Relaxed structures from a DFT study of CH2CHCHCH2O adsorbed on Ru(10-11)

They can include metastable forms and reference structures, such as a clean host or a free molecule. Learned potentials proposed many of the starting structures, and made any amorphous part.

A slab (C4H6ORu56), relaxed in rev-vdW-DF2 with the first 28 atoms held:
67
Lattice="9.7555 0 0 -4.8777 9.4871 0 0 0 22.5" pbc="T T F"
Ru 3.493 0 6
Ru 8.371 1.355 6
Ru 3.493 2.711 6
Ru -1.385 4.066 6
Ru 3.493 5.421 6
Ru -1.385 6.777 6
Ru 3.493 8.132 6
Ru 0.866 0 6.343
Ru 5.743 1.355 6.343
Ru 0.866 2.711 6.343
Ru 5.744 4.066 6.343
Ru 0.866 5.421 6.343
Ru 5.744 6.777 6.343
Ru 0.866 8.132 6.343
Ru 7.241 0 8.058
Ru 2.363 1.355 8.058
Ru 7.241 2.711 8.058
Ru 2.363 4.066 8.058
Ru -2.515 5.421 8.058
Ru 2.363 6.777 8.058
Ru -2.515 8.132 8.058
Ru 4.614 0 8.401
Ru -0.264 1.355 8.401
Ru 4.614 2.711 8.401
Ru -0.264 4.066 8.401
Ru 4.614 5.421 8.401
Ru -0.264 6.777 8.401
Ru 4.614 8.132 8.401
Ru 1.232 0.002 10.146
Ru 6.109 1.371 10.138
Ru 6.096 4.07 10.121
Ru 1.217 8.137 10.15
Ru 1.22 2.727 10.189
Ru 1.222 5.424 10.154
Ru 6.1 6.779 10.151
Ru 8.377 0.019 10.491
Ru 3.464 1.354 10.46
Ru -1.389 2.716 10.493
Ru 3.471 4.068 10.489
Ru -1.405 5.429 10.493
Ru 3.464 6.775 10.483
Ru -1.401 8.136 10.492
Ru 5.021 0 12.122
Ru 5.038 2.721 12.125
Ru 5.041 5.416 12.141
Ru 0.138 6.798 12.144
Ru 4.998 8.114 12.138
Ru 0.1 1.376 12.186
Ru 0.11 4.09 12.187
Ru 7.194 1.337 12.409
Ru 2.358 5.456 12.42
Ru -2.537 6.8 12.421
Ru 2.353 8.138 12.418
Ru 2.409 2.722 12.534
Ru 7.215 4.081 12.53
Ru -2.496 9.458 12.452
O -1.044 3.949 13.943
C 2.635 1.414 14.287
C 0.143 1.816 14.306
H 2.372 0.3 14.382
C 1.525 2.302 14.493
H -0.018 0.808 14.731
H 3.588 1.607 14.785
H 7.844 2.273 14.827
C -0.925 2.777 14.777
H 1.679 3.213 15.087
H -0.695 3.157 15.795

A slab (C4H6ORu56), relaxed in rev-vdW-DF2 with the first 28 atoms held:
67
Lattice="9.7555 0 0 -4.8777 9.4871 0 0 0 22.5" pbc="T T F"
Ru 3.493 0 6
Ru 8.371 1.355 6
Ru 3.493 2.711 6
Ru -1.385 4.066 6
Ru 3.493 5.421 6
Ru -1.385 6.777 6
Ru 3.493 8.132 6
Ru 0.866 0 6.343
Ru 5.743 1.355 6.343
Ru 0.866 2.711 6.343
Ru 5.744 4.066 6.343
Ru 0.866 5.421 6.343
Ru 5.744 6.777 6.343
Ru 0.866 8.132 6.343
Ru 7.241 0 8.058
Ru 2.363 1.355 8.058
Ru 7.241 2.711 8.058
Ru 2.363 4.066 8.058
Ru -2.515 5.421 8.058
Ru 2.363 6.777 8.058
Ru -2.515 8.132 8.058
Ru 4.614 0 8.401
Ru -0.264 1.355 8.401
Ru 4.614 2.711 8.401
Ru -0.264 4.066 8.401
Ru 4.614 5.421 8.401
Ru -0.264 6.777 8.401
Ru 4.614 8.132 8.401
Ru 1.199 2.725 10.097
Ru 1.236 5.435 10.113
Ru 1.222 8.131 10.12
Ru 1.223 0.005 10.152
Ru 6.096 1.366 10.165
Ru 6.091 4.065 10.164
Ru 6.095 6.794 10.177
Ru 8.346 0 10.497
Ru 3.459 1.374 10.499
Ru 8.346 2.714 10.476
Ru 3.458 4.064 10.507
Ru -1.406 5.424 10.474
Ru 3.473 6.797 10.483
Ru -1.408 8.139 10.479
Ru 0.166 1.38 12.133
Ru 0.139 4.069 12.127
Ru 0.196 6.76 12.128
Ru 0.17 9.471 12.137
Ru 4.998 2.698 12.202
Ru 5.074 5.436 12.16
Ru 5.011 8.143 12.205
Ru 7.25 1.382 12.423
Ru 7.282 4.051 12.425
Ru -2.451 6.801 12.436
Ru -2.513 9.47 12.417
Ru 2.328 2.7 12.52
Ru 2.351 5.41 12.54
Ru 2.328 8.165 12.52
O 3.814 8.009 13.942
H 5.026 5.262 13.984
C 3.879 5.557 14.067
C 3.62 3.03 14.18
H 4.767 2.984 14.165
C 3.112 4.387 14.434
C 3.797 6.872 14.815
H 3.289 2.251 14.881
H 2.323 4.494 15.188
H 2.872 6.914 15.417
H 4.665 6.982 15.494

A slab (C4H6ORu56), relaxed in rev-vdW-DF2 with the first 28 atoms held:
67
Lattice="9.7555 0 0 -4.8777 9.4871 0 0 0 22.5" pbc="T T F"
Ru 3.493 0 6
Ru 8.371 1.355 6
Ru 3.493 2.711 6
Ru -1.385 4.066 6
Ru 3.493 5.421 6
Ru -1.385 6.777 6
Ru 3.493 8.132 6
Ru 0.866 0 6.343
Ru 5.743 1.355 6.343
Ru 0.866 2.711 6.343
Ru 5.744 4.066 6.343
Ru 0.866 5.421 6.343
Ru 5.744 6.777 6.343
Ru 0.866 8.132 6.343
Ru 7.241 0 8.058
Ru 2.363 1.355 8.058
Ru 7.241 2.711 8.058
Ru 2.363 4.066 8.058
Ru -2.515 5.421 8.058
Ru 2.363 6.777 8.058
Ru -2.515 8.132 8.058
Ru 4.614 0 8.401
Ru -0.264 1.355 8.401
Ru 4.614 2.711 8.401
Ru -0.264 4.066 8.401
Ru 4.614 5.421 8.401
Ru -0.264 6.777 8.401
Ru 4.614 8.132 8.401
Ru 1.231 0.013 10.115
Ru 1.223 2.716 10.13
Ru 1.23 5.425 10.143
Ru 6.107 6.783 10.143
Ru 1.225 8.139 10.15
Ru 6.084 1.361 10.174
Ru 6.104 4.072 10.152
Ru 8.342 0.008 10.469
Ru 3.467 1.366 10.485
Ru 8.349 2.713 10.482
Ru 3.474 4.066 10.493
Ru -1.404 5.437 10.493
Ru 3.478 6.785 10.478
Ru -1.397 8.135 10.5
Ru 0.148 1.367 12.136
Ru 0.166 4.052 12.137
Ru 5.024 5.436 12.14
Ru 5.011 8.138 12.139
Ru 5.011 2.717 12.19
Ru 0.116 6.776 12.198
Ru 0.126 9.479 12.219
Ru 2.287 0.011 12.445
Ru 7.278 1.366 12.435
Ru 7.239 4.05 12.419
Ru 2.363 5.452 12.412
Ru 2.406 8.126 12.422
Ru 2.334 2.749 12.537
Ru -2.532 6.763 12.48
O 3.898 2.581 13.935
C 3.836 0.124 14.091
C -0.757 7.094 14.139
C -0.214 8.447 14.297
H -2.163 9.316 14.268
H -1.878 7.052 14.367
H -0.282 6.313 14.745
C 4.104 1.445 14.785
H 0.704 8.554 14.887
H 5.149 1.48 15.143
H 3.426 1.567 15.651

A slab (C4H6ORu56), relaxed in rev-vdW-DF2 with the first 28 atoms held:
67
Lattice="9.7555 0 0 -4.8777 9.4871 0 0 0 22.5" pbc="T T F"
Ru 3.493 0 6
Ru 8.371 1.355 6
Ru 3.493 2.711 6
Ru -1.385 4.066 6
Ru 3.493 5.421 6
Ru -1.385 6.777 6
Ru 3.493 8.132 6
Ru 0.866 0 6.343
Ru 5.743 1.355 6.343
Ru 0.866 2.711 6.343
Ru 5.744 4.066 6.343
Ru 0.866 5.421 6.343
Ru 5.744 6.777 6.343
Ru 0.866 8.132 6.343
Ru 7.241 0 8.058
Ru 2.363 1.355 8.058
Ru 7.241 2.711 8.058
Ru 2.363 4.066 8.058
Ru -2.515 5.421 8.058
Ru 2.363 6.777 8.058
Ru -2.515 8.132 8.058
Ru 4.614 0 8.401
Ru -0.264 1.355 8.401
Ru 4.614 2.711 8.401
Ru -0.264 4.066 8.401
Ru 4.614 5.421 8.401
Ru -0.264 6.777 8.401
Ru 4.614 8.132 8.401
Ru 1.237 0.004 10.141
Ru 6.093 6.782 10.148
Ru 1.217 8.142 10.147
Ru 6.117 1.361 10.155
Ru 1.228 2.714 10.161
Ru 6.109 4.069 10.166
Ru 1.221 5.427 10.153
Ru 8.369 0.026 10.505
Ru 3.475 1.349 10.46
Ru -1.387 2.716 10.48
Ru 3.473 4.072 10.482
Ru -1.413 5.433 10.49
Ru 3.47 6.785 10.482
Ru -1.407 8.133 10.494
Ru 4.984 2.714 12.111
Ru 0.147 4.113 12.126
Ru 5.014 5.42 12.136
Ru 0.134 6.784 12.146
Ru 5.012 8.121 12.138
Ru 0.159 9.485 12.121
Ru 0.09 1.384 12.176
Ru 2.351 5.457 12.424
Ru -2.536 6.766 12.419
Ru 2.352 8.133 12.42
Ru 7.213 1.308 12.499
Ru 2.381 2.719 12.523
Ru 7.239 4.121 12.504
Ru -2.497 9.467 12.454
O 7.539 2.709 13.989
C 2.588 1.426 14.296
C 0.081 1.773 14.293
H 2.362 0.304 14.39
C 1.45 2.281 14.491
H -0.045 0.733 14.645
H 3.53 1.649 14.803
C -1.02 2.685 14.802
H -0.651 3.726 14.874
H 1.586 3.204 15.069
H 8.399 2.37 15.808

A slab (C4H6ORu56), relaxed in rev-vdW-DF2 with the first 28 atoms held:
67
Lattice="9.7555 0 0 -4.8777 9.4871 0 0 0 22.5" pbc="T T F"
Ru 3.493 0 6
Ru 8.371 1.355 6
Ru 3.493 2.711 6
Ru -1.385 4.066 6
Ru 3.493 5.421 6
Ru -1.385 6.777 6
Ru 3.493 8.132 6
Ru 0.866 0 6.343
Ru 5.743 1.355 6.343
Ru 0.866 2.711 6.343
Ru 5.744 4.066 6.343
Ru 0.866 5.421 6.343
Ru 5.744 6.777 6.343
Ru 0.866 8.132 6.343
Ru 7.241 0 8.058
Ru 2.363 1.355 8.058
Ru 7.241 2.711 8.058
Ru 2.363 4.066 8.058
Ru -2.515 5.421 8.058
Ru 2.363 6.777 8.058
Ru -2.515 8.132 8.058
Ru 4.614 0 8.401
Ru -0.264 1.355 8.401
Ru 4.614 2.711 8.401
Ru -0.264 4.066 8.401
Ru 4.614 5.421 8.401
Ru -0.264 6.777 8.401
Ru 4.614 8.132 8.401
Ru 6.105 1.364 10.15
Ru 1.221 2.712 10.142
Ru 1.225 8.142 10.145
Ru 1.238 0.008 10.158
Ru 6.095 4.075 10.15
Ru 1.218 5.432 10.156
Ru 6.108 6.787 10.162
Ru 8.345 0.016 10.48
Ru 3.495 1.341 10.507
Ru 8.343 2.72 10.49
Ru 3.47 4.072 10.481
Ru -1.417 5.426 10.487
Ru 3.477 6.783 10.484
Ru -1.387 8.144 10.492
Ru 0.146 1.364 12.132
Ru 5.01 2.747 12.134
Ru 0.142 4.067 12.14
Ru 5.015 5.436 12.138
Ru 0.135 6.744 12.123
Ru 4.982 8.14 12.125
Ru 4.993 0.018 12.212
Ru 2.341 2.719 12.414
Ru 7.216 4.098 12.418
Ru 2.354 5.418 12.425
Ru 2.375 8.088 12.434
Ru 2.333 0.056 12.503
Ru 7.29 1.393 12.496
Ru -2.52 6.732 12.503
O -2.19 8.117 14.006
C 1.288 9.411 14.338
C -0.152 9.407 14.355
H -0.351 7.258 14.537
H 1.792 8.416 14.474
C 6.97 1.1 14.595
H 4.279 0.852 14.725
C -0.94 8.182 14.732
H 7.966 0.921 15.013
H 6.447 1.952 15.044
H -1.214 8.187 15.805
